Relaxed surfaces of Mn3FeCo4Sb2 (I4/mmm)

Miller indices refer to the conventional cell with roughly a = 4.1 Å, c = 17.4 Å. A slab's termination, or an adsorbate's site, needn't be the most stable one. Unless it was free, the lattice is the bulk crystal's, which may come from another functional.

A (001) slab (8 Co, 2 Fe, 6 Mn and 4 Sb atoms), relaxed in r2SCAN:
20
Lattice="4.0821 0 0 0 4.0821 0 0 0 29.1278" pbc="T T F"
Sb 2.041 2.041 7.088
Mn 0 0 7.313
Co 2.041 0 8.776
Co 0 2.041 8.776
Fe 0 0 10.181
Mn 2.041 2.041 10.166
Co 2.041 0 11.575
Co 0 2.041 11.575
Mn 0 0 13.106
Sb 2.041 2.041 13.189
Sb 0 0 15.939
Mn 2.041 2.041 16.022
Co 2.041 0 17.553
Co 0 2.041 17.553
Fe 2.041 2.041 18.947
Mn 0 0 18.962
Co 2.041 0 20.351
Co 0 2.041 20.351
Mn 2.041 2.041 21.814
Sb 0 0 22.04
